Relaxed surfaces of InAlSe3 (P61)

Miller indices refer to the conventional cell with roughly a = 6.8 Å, c = 19.2 Å. A slab's termination, or an adsorbate's site, needn't be the most stable one. Unless it was free, the lattice is the bulk crystal's, which may come from another functional.

A (10-12) slab (18 Al, 18 In and 54 Se atoms), relaxed in r2SCAN+rVV10 with the first 60 atoms held:
90
Lattice="7.0075 0 0 0 22.329 0 0 0 32.8049" pbc="T T F"
Se 2.35 8.255 11.947
Se 2.437 0.946 11.977
Se 2.419 16.19 12.264
Se 0.971 19.876 12.319
In 5.859 12.077 12.354
Se 1.448 12.355 12.44
Al 4.725 1.444 12.539
Al 5.763 5.158 12.55
Se 1.085 4.727 12.725
Al 4.541 8.814 12.651
Al 4.749 16.207 12.729
Se 4.444 3.529 13.736
Se 5 18.32 13.883
Se 5.511 7.076 14.006
Se 5.596 14.382 13.978
In 1.19 14.712 14.033
In 2.338 18.441 14.021
In 1.149 22.157 14.029
In 1.165 7.251 14.061
Se 5.56 0.02 14.248
Se 4.571 10.662 14.214
Al 2.282 11.378 14.438
Se 0.939 9.71 15.447
Se 1.411 2.253 15.468
In 5.818 2.437 15.747
Se 2.565 20.712 15.697
Se 1.153 16.923 15.801
Se 2.564 13.324 15.851
Al 5.97 17.794 16.024
Se 2.532 6.285 16.066
Se 5.854 4.956 17.041
Se 5.941 19.977 17.071
In 2.355 8.778 17.448
Se 5.923 12.892 17.358
Se 4.475 16.577 17.413
Se 4.951 9.056 17.533
Al 2.259 1.859 17.644
Al 1.221 20.474 17.633
Al 1.037 5.515 17.745
Se 4.589 1.428 17.819
Al 1.245 12.908 17.822
Se 0.94 0.23 18.83
Se 1.497 15.021 18.977
Se 2.007 3.777 19.1
Se 2.092 11.084 19.072
In 4.693 11.413 19.126
In 5.842 15.142 19.115
In 4.652 18.859 19.123
In 4.669 3.952 19.154
Se 1.067 7.363 19.308
Se 2.056 19.05 19.341
Al 5.786 8.08 19.532
Se 4.443 6.411 20.541
Se 4.915 21.283 20.562
Se 6.069 17.413 20.791
In 2.314 21.468 20.841
Se 6.067 10.025 20.945
Se 4.657 13.625 20.895
Al 2.466 14.495 21.118
Se 6.036 2.986 21.16
Se 5.849 19.614 7.729
Se 2.293 17.383 8.371
Al 1.077 19.28 8.371
Se 1.73 21.498 8.831
In 4.506 18.024 9.535
In 6.075 21.61 9.625
Se 4.996 5.279 10.304
Se 5.808 1.664 10.4
Se 5.9 16.25 10.63
Se 5.574 9.969 10.826
Al 2.539 21.101 11.065
In 2.765 5.838 11.208
Se 4.644 20.098 11.207
Se 2.318 2.131 22.058
Se 2.372 16.681 22.188
In 5.951 5.389 22.382
Se 1.257 12.964 22.427
Al 4.689 17.248 22.835
Al 5.58 20.873 22.815
Al 4.535 2.369 22.924
Se 1.265 6.083 23.04
Se 1.066 20.801 23.035
In 0.549 15.114 23.422
Al 2.104 4.049 23.806
In 0.876 0.939 24.001
Se 4.425 19.29 23.99
Se 5.242 0.517 24.22
Se 4.472 4.324 24.339
Se 5.482 15.788 24.533
Se 1.25 2.809 25.629

A (0001) slab (6 Al, 6 In and 18 Se atoms), relaxed in r2SCAN+rVV10 with the first 10 atoms held:
30
Lattice="7.0075 0 0 -3.5037 6.0686 0 0 0 30.8105" pbc="T T F"
Se -0.939 5.92 13.417
Se 2.437 4.367 13.547
In 1.149 2.037 13.723
Se 5.56 1.957 14.003
Al -2.282 4.166 14.269
Se 1.411 2.147 16.541
Se 4.444 4.294 16.67
In 5.818 2.013 16.847
Se 1.085 5.794 17.127
Al 2.259 0.106 17.393
Se 6.003 1.71 6.976
Se 2.192 3.819 7.256
Se -1.044 6.066 7.628
In 4.687 3.72 7.791
Al 1.397 5.922 7.928
In 2.343 0.082 10.297
Se 4.996 0.137 10.413
Se 4.722 3.783 10.544
Se 0.983 2.231 10.913
Al 2.435 4.113 11.078
Se -1.478 5.805 19.809
In 1.194 5.849 19.901
Se -1.035 2.182 20.026
Se 2.681 3.633 19.995
Al 1.268 1.822 20.614
Al -1.153 2.06 22.544
In 2.717 4.019 22.641
Se 4.636 0.001 22.774
Se 1.208 1.791 23.032
Se -2.018 3.89 23.694

A (10-16) slab (24 Al, 24 In and 72 Se atoms), relaxed in r2SCAN+rVV10 with the first 47 atoms held:
120
Lattice="7.0075 0 0 0 40.9523 0 0 0 25.5164" pbc="T T F"
Al 1.245 24.961 10.672
Se 0.94 2.671 10.793
Se 2.092 22.757 10.848
Se 2.437 36.863 10.76
Se 1.153 29.45 10.916
In 5.859 16.169 11.07
In 4.693 23.016 11.059
Se 1.448 16.368 11.282
Se 2.532 9.298 11.408
Al 5.97 30.094 11.543
Al 4.725 37.014 11.494
Se 5.854 7.66 11.593
Se 4.915 0.702 11.661
Se 6.067 20.907 11.946
In 2.314 0.724 11.994
Se 4.571 14.017 11.979
In 1.149 34.872 11.983
Se 4.475 28.348 12.142
Se 5.56 34.929 12.268
Al 1.037 7.795 12.481
Al 2.282 14.526 12.53
Se 0.939 12.577 12.575
Se 1.497 26.219 12.725
Se 2.565 32.788 12.711
Se 2.007 5.613 12.792
In 4.669 5.738 12.926
In 5.842 26.256 12.904
Se 2.419 19.782 13.038
Se 1.085 39.769 13.29
Al 4.749 19.565 13.449
Al 5.763 40.23 13.352
Se 5.941 31.467 13.537
Se 5.596 17.361 13.626
Se 4.444 38.227 13.57
Se 4.657 24.054 13.694
In 2.355 10.773 13.848
In 1.19 17.62 13.837
Se 4.951 10.972 14.06
Se 6.036 3.902 14.186
Al 2.466 24.699 14.32
Al 1.221 31.618 14.272
Se 2.35 2.264 14.37
Se 1.411 36.259 14.438
Se 2.564 15.511 14.723
Se 1.067 8.621 14.757
In 4.652 29.476 14.761
In 5.818 36.28 14.771
Se 1.386 36.716 6.914
Se 0.923 9.463 7.321
Se 5.76 27.986 7.512
Se 2.376 30.238 7.502
Se 5.972 1.011 7.62
Se 4.449 34.621 7.816
Se 4.301 7.744 7.899
In 3.17 15.895 7.938
In 6.194 36.351 7.992
Al 5.838 9.405 8.217
Al 4.506 29.719 8.25
Se 1.231 5.785 8.639
In 1.08 28.186 8.585
Se 5.868 14.862 8.668
Se 4.5 21.387 8.713
Al 2.464 35.553 8.681
Se 0.831 19.031 8.759
Se 2.502 12.985 8.876
Se 2.367 26.018 8.889
Al 0.83 1.185 8.957
Se 2.161 40.245 9.165
In 5.818 6.204 9.307
Se 0.987 33.74 9.344
In 4.732 40.5 9.311
In 1.424 10.737 9.485
Al 4.696 13.103 9.693
Al 5.883 19.796 9.75
Se 5.012 31.46 9.789
Se 5.992 38.231 9.856
Se 5.756 10.947 10.072
Se 4.345 17.991 10.051
In 2.567 20.208 10.132
In 2.34 31.678 10.164
Se 5.878 25.135 10.284
Se 4.525 4.236 10.441
Al 2.206 4.778 10.487
Se 1.071 22.779 14.752
Al 1.015 13.666 14.985
Se 2.078 29.581 15.017
Al 4.514 2.396 15.317
Se 4.454 7.233 15.38
Se 6.091 27.201 15.419
Se 5.469 0.242 15.548
Al 5.806 9.182 15.512
Se 5.713 14.382 15.479
Se 4.919 20.234 15.79
Se 4.454 34.118 15.81
In 1.098 0.473 16.029
Al 5.898 18.048 16.048
In 2.284 20.931 16.219
Al 4.831 25.457 16.327
Al 2.271 34.944 16.26
In 5.906 5.313 16.441
Se 1.955 12.072 16.443
In 4.578 12.078 16.41
Se 1.212 18.505 16.409
Se 2.494 25.95 16.388
Se 1.019 32.819 16.426
In 3.39 31.832 16.706
Se 5.744 37.762 16.914
Se 2.464 39.569 17.038
Al 1.953 3.889 17.208
Se 1.184 6.069 17.214
Al 1.023 37.757 17.181
Se 5.705 15.971 17.264
In 1.015 23.844 17.261
Se 5.147 30.204 17.278
Se 4.292 3.492 17.51
Se 5.805 10.262 17.646
Se 0.582 2.243 17.915
Se 5.626 24.124 18.007
Se 2.099 36.029 18.292
Se 2.31 22.031 18.491

A (11-23) slab (24 Al, 24 In and 72 Se atoms), relaxed in r2SCAN+rVV10 with the first 46 atoms held:
120
Lattice="12.1373 0 0 6.0686 21.4885 0 0 0 26.4521" pbc="T T F"
Se 8.364 0.682 11.124
Se 8.026 15.662 11.154
Se 11.988 14.903 11.311
Se 4.367 15.078 11.263
Se 6.218 4.097 11.421
Se 13.912 7.854 11.374
Se 6.344 8.322 11.471
Se 10.362 18.535 11.486
Se 3.836 1.104 11.57
Se 1.702 4.147 11.596
Se 3.773 11.155 11.608
Se 8.301 11.755 11.736
Se 14.284 18.192 11.833
Se 5.794 18.862 11.835
Se 12.21 11.1 11.971
Se 10.18 4.359 12.151
In 4.032 3.671 12.806
In 6.092 10.842 12.792
In 8.082 18.017 12.77
Al 7.972 4.183 13.01
Al 12.243 18.52 12.989
Al 10.128 11.256 13.17
In 10.124 6.966 13.318
In 8.106 14.149 13.282
In 6.045 21.303 13.297
Al 8.078 0.354 13.452
Al 5.962 7.415 13.633
Al 4.166 14.589 13.612
Se 12.064 20.737 13.944
Se 3.922 6.257 13.955
Se 14.095 13.949 14.21
Se 8.364 20.457 14.18
Se 10.436 13.364 14.319
Se 7.843 6.14 14.43
Se 5.92 13.189 14.367
Se 12.286 2.383 14.477
Se 12.412 6.608 14.527
Se 16.431 16.821 14.542
Se 15.974 20.878 14.626
Se 7.77 2.433 14.652
Se 9.842 9.441 14.664
Se 14.37 10.041 14.792
Se 8.215 16.478 14.889
Se 11.862 17.148 14.891
Se 6.142 9.386 15.027
Se 4.111 2.645 15.207
Se 7.647 9.293 7.557
Se 5.967 16.332 7.572
Se 9.631 2.111 7.705
Se 5.772 2.611 7.81
Se 2.038 2.24 8.045
Se 3.8 9.882 7.984
Al 7.823 3.55 8.092
Se 10.298 16.539 8.113
Se 14.173 17.252 8.075
Al 16.426 17.783 8.069
In 11.848 3.156 8.159
Al 5.922 10.735 8.161
In 8.038 17.635 8.245
In 9.591 10.661 8.289
Se 7.92 5.82 8.416
Se 12.093 9.884 8.353
Se 12.096 5.734 8.519
Se 16.466 20.096 8.453
Se 9.896 13.109 8.599
Se 14.407 13.415 8.703
Se 8.191 20.087 8.734
Se 11.904 20.297 8.709
Se 3.985 5.908 8.907
Se 6.237 12.883 8.891
In 12.15 12.573 9.666
In 14.095 19.752 9.738
In 5.92 1.101 9.892
In 9.895 5.779 9.939
In 4.137 8.257 9.936
Al 6.231 20.28 9.943
Al 1.95 5.875 9.954
Al 4.19 12.888 10.065
In 14.155 15.76 10.193
Al 2.05 2.067 10.381
Al 10.273 16.303 10.441
Al 12.098 9.132 10.574
Se 12.045 0.996 10.936
Se 9.923 8.191 11.035
In 12.188 8.986 15.598
In 14.186 16.196 15.676
In 10.103 1.765 15.785
Al 1.883 2.555 16.063
In 14.282 12.328 16.182
Al 6.191 16.899 16.168
In 12.122 19.398 16.185
In 4.142 5.227 16.32
Al 4.114 9.628 16.29
Al 7.848 20.092 16.452
Al 9.932 13.141 16.679
Al 12.132 5.876 16.792
In 6.272 13.246 17.071
Se 5.954 19.024 17.172
Se 8.234 11.68 17.283
Se 9.995 5.089 17.398
Se 1.824 4.517 17.517
Se 12.078 12.124 17.624
Se 9.923 19.326 17.613
Se 1.67 0.796 17.724
Se 6.279 4.801 17.656
Se 4.161 11.652 17.657
Se 14.117 19.455 17.735
Se 3.881 7.848 17.812
Se 10.073 15.249 17.8
In 4.174 0.353 18.013
Al 12.186 14.479 18.017
Se 5.951 15.507 18.047
Al 8.044 0.231 18.146
In 6.374 7.244 18.052
Se 12.169 8.033 18.079
Se 14.289 15.388 18.115
Al 9.917 7.247 18.15
Se 9.975 1.479 18.321
Se 6.203 1.556 18.734
Se 8.272 8.564 19.037

A (10-13) slab (18 Al, 18 In and 54 Se atoms), relaxed in r2SCAN+rVV10 with the first 44 atoms held:
90
Lattice="7.0075 0 0 3.5037 26.129 0 0 0 29.2579" pbc="T T F"
In 4.669 9.01 11.543
Se 5.923 18.128 11.523
Se 4.915 3.833 11.949
Al 8.252 18.054 11.982
In 2.314 3.96 12.258
Se 4.475 21.732 12.295
Se 8.074 12.326 12.358
Se 5.941 25.133 12.623
Al 5.786 12.984 12.717
Se 9.1 16.021 12.852
In 4.693 16.333 12.97
Se 6.036 7.671 13.322
Al 8.229 25.511 13.271
Se 4.443 11.151 13.382
Se 8.504 19.901 13.526
In 5.842 19.993 13.685
Al 5.763 3.023 14.006
Se 2.35 6.178 14.019
Se 1.085 2.566 14.094
In 4.652 23.636 14.417
Se 6.067 14.617 14.482
Se 9.064 23.781 14.669
Al 4.541 6.589 14.818
Se 4.444 1.194 14.852
Se 4.657 18.157 15.135
In 5.859 9.848 15.163
Se 1.448 10.103 15.301
Al 9.474 18.968 15.524
Se 5.511 4.62 15.808
Se 6.069 21.894 15.772
In 1.165 4.781 15.896
Se 2.419 13.9 15.876
Al 4.749 13.825 16.335
Se 4.915 25.734 16.302
Se 7.979 17.504 16.648
In 9.321 25.86 16.611
Se 4.571 8.097 16.711
Se 9.444 20.905 16.976
Al 2.282 8.756 17.07
Se 5.596 11.792 17.205
In 8.197 12.105 17.323
Al 4.725 21.283 17.624
Se 2.532 3.443 17.675
Se 0.939 6.923 17.735
Se 1.391 7.717 7.287
Se 9.351 21.938 7.378
Se 7.972 25.707 7.849
Se 5.796 3.318 8.079
Se 5.766 19.899 8.135
Al 4.475 21.749 8.275
In 6.284 8.162 8.522
Se 1.885 12.827 8.778
In 8.068 20.445 9.132
Se 4.95 23.908 9.121
Al 0.639 3.562 9.345
Al 2.346 7.315 9.406
In 9.239 24.143 9.35
In 4.665 1.476 9.577
Se 5.806 10.474 9.601
Se 4.61 6.65 9.67
Se 9.416 18.469 9.981
Al 8.065 11.213 10.247
Se 2.038 1.968 10.282
Se 1.014 5.607 10.529
In 2.379 14.156 10.93
Se 4.999 14.326 10.94
Se 2.062 9.089 11.035
Se 8.164 22.374 11.006
Al 5.962 23.202 11.195
Se 6.01 0.02 11.383
Se 4.964 15.529 18.105
Se 5.813 2.448 18.393
In 2.172 15.997 18.39
Al 5.578 24.86 18.418
Se 8.086 24.783 18.644
In 8.019 19.309 18.659
Se 2.312 10.356 18.825
Al 6.038 13.668 18.863
Se 5.518 19.463 18.907
Se 4.516 23.022 19.244
Al 1.025 2.474 19.279
In 2.438 5.529 19.348
Se 8.144 13.776 19.681
In 4.366 0.878 20.059
Se 4.757 6.124 20.111
Se 1.725 0.403 20.185
Se 9.311 17.741 20.244
Al 5.597 3.969 20.452
Se 0.955 4.124 21.054
Se 4.709 2.428 22.006

A (10-13) slab (30 Al, 30 In and 90 Se atoms), relaxed in r2SCAN+rVV10 with the first 44 atoms held:
150
Lattice="7.0075 0 0 3.5037 26.129 0 0 0 37.9639" pbc="T T F"
In 1.165 4.781 15.896
Se 2.419 13.9 15.876
Al 4.749 13.825 16.335
Se 4.915 25.734 16.302
Se 7.979 17.504 16.648
In 9.321 25.86 16.611
Se 4.571 8.097 16.711
Se 9.444 20.905 16.976
Al 2.282 8.756 17.07
Se 5.596 11.792 17.205
In 8.197 12.105 17.323
Al 4.725 21.283 17.624
Se 2.532 3.443 17.675
Se 0.939 6.923 17.735
Se 5 15.672 17.879
In 2.338 15.765 18.038
Se 5.854 1.949 18.372
Se 8.092 24.467 18.447
Al 5.763 24.923 18.359
Se 2.564 10.389 18.835
In 8.156 19.408 18.77
Se 5.56 19.553 19.022
Al 1.037 2.361 19.171
Se 4.444 23.094 19.205
In 2.355 5.619 19.516
Se 8.161 13.929 19.488
Se 4.951 5.875 19.654
Al 5.97 14.74 19.877
Se 2.565 17.665 20.125
Se 2.007 0.392 20.161
In 4.669 0.553 20.249
Se 5.923 9.671 20.229
Al 8.252 9.597 20.688
Se 8.419 21.506 20.655
Se 4.475 13.276 21.001
In 5.818 21.632 20.964
Se 1.067 3.869 21.064
Se 5.941 16.676 21.329
Al 5.786 4.528 21.423
Se 2.092 7.564 21.558
In 4.693 7.876 21.676
Al 8.229 17.054 21.977
Se 9.54 25.343 22.028
Se 4.443 2.694 22.088
Se 9.265 21.943 7.286
Se 1.2 7.914 7.433
Se 7.852 25.582 7.744
Se 5.962 3.108 7.978
Se 5.666 19.88 8.044
Al 4.369 21.725 8.216
In 6.053 8.062 8.669
Se 1.859 12.558 8.936
In 7.951 20.481 9.022
Se 4.844 23.857 9.125
Se 4.392 6.298 9.153
In 9.141 24.115 9.319
In 4.622 1.391 9.397
Al 0.674 3.455 9.403
Al 2.271 7.232 9.407
Se 5.678 10.416 9.761
Se 9.355 18.505 9.791
Se 2.147 1.925 10.359
Al 7.966 11.009 10.431
Se 0.976 5.505 10.573
In 2.407 13.901 11.035
Se 5.014 14.263 10.968
Se 8.057 22.335 10.966
Se 2.001 8.906 11.18
Al 5.861 23.186 11.211
Se 5.955 0.023 11.276
Se 5.807 18.12 11.464
Al 8.195 18.022 11.736
Se 5.037 3.942 11.945
In 4.456 9.394 11.854
In 2.488 3.979 12.272
Se 4.387 21.694 12.331
Se 8.043 12.132 12.571
Se 5.867 25.144 12.621
Se 9.025 15.947 12.7
Al 5.845 13.037 12.801
In 4.644 16.341 12.936
Se 5.921 7.768 13.216
Al 8.196 25.575 13.193
Se 8.453 19.769 13.46
Se 4.357 11.335 13.614
In 5.81 19.945 13.64
Al 5.799 3.084 13.968
Se 2.321 6.232 14.024
Se 1.134 2.627 14.087
In 4.621 23.631 14.425
Se 6.066 14.693 14.517
Se 9.032 23.84 14.629
Se 4.494 1.23 14.824
Al 4.521 6.598 14.789
Se 4.609 18.121 15.109
In 5.861 9.842 15.226
Se 1.438 10.071 15.299
Al 9.445 18.973 15.496
Se 5.514 4.66 15.807
Se 6.05 21.869 15.752
Se 8.522 11.4 22.279
In 5.871 11.573 22.444
Al 9.261 20.706 22.723
Se 5.844 23.89 22.703
Se 4.586 20.277 22.811
In 4.679 15.159 23.136
Se 6.091 6.183 23.185
Se 9.039 15.229 23.303
Se 7.995 18.832 23.614
Al 8.001 24.332 23.557
In 5.899 1.266 23.718
Se 4.715 9.7 23.829
Se 1.406 1.619 24.023
Al 2.539 10.527 24.305
Se 2.45 5.358 24.395
Se 6.002 13.45 24.546
Se 8.992 22.359 24.478
In 4.647 22.533 24.596
Al 4.658 5.594 25.019
Se 4.85 17.37 24.996
In 9.294 17.106 25.196
Se 1.213 8.831 25.329
Se 8.067 25.889 25.424
Se 2.392 12.475 25.709
Al 2.242 0.39 25.93
In 1.614 3.602 26.011
Se 5.787 3.775 26.25
Se 6.024 20.992 26.257
Al 4.683 12.864 26.516
Se 4.499 24.553 26.492
Se 5.05 7.418 26.647
Al 5.543 16.442 27.095
Se 9.319 20.13 27.058
In 7.927 10.847 27.249
Se 8.031 16.279 27.308
Al 6.409 5.701 27.427
In 2.479 7.9 27.445
Se 2.336 1.901 27.716
Se 5.463 10.993 27.663
Al 4.534 20.114 27.925
Se 4.424 14.662 28.005
In 6.039 23.066 27.987
Se 1.48 5.633 28.361
In 7.9 18.549 28.697
Se 8.317 23.741 28.774
Se 5.259 18.078 28.879
Se 2.263 9.747 29.129
Al 9.165 21.589 29.126
Se 4.529 21.742 29.716
Se 8.301 20.032 30.686
